Relaxed crystal structures

Sn3As2Te6 (R-3m), relaxed in r2SCAN+rVV10:
{"group": "R-3m", "cell": {"a": 4.287, "c": 62.049}, "sites": [["Sn", "3a", 0, 0, 0], ["Sn", "6c", 0, 0, 0.2711], ["As", "6c", 0, 0, 0.4547], ["Te", "6c", 0, 0, 0.0923], ["Te", "6c", 0, 0, 0.1886], ["Te", "6c", 0, 0, 0.3642]]}

Ge5As2Te8 (C2), relaxed in r2SCAN+rVV10:
{"group": "C2", "cell": {"a": 7.188, "b": 4.271, "c": 26.692, "beta": 89.45}, "sites": [["Ge", "2a", 0, 0.04, 0], ["Ge", "4c", 0.6696, 0.0411, 0.1295], ["Ge", "4c", 0.6593, 0.0483, 0.7403], ["As", "4c", 0.0158, 0.0717, 0.3914], ["Te", "4c", 0.0025, -0.0198, 0.1934], ["Te", "4c", 0.672, -0.0053, 0.3221], ["Te", "4c", 0.6594, 0.005, 0.551], ["Te", "4c", 0.666, -0.0226, 0.9355]]}
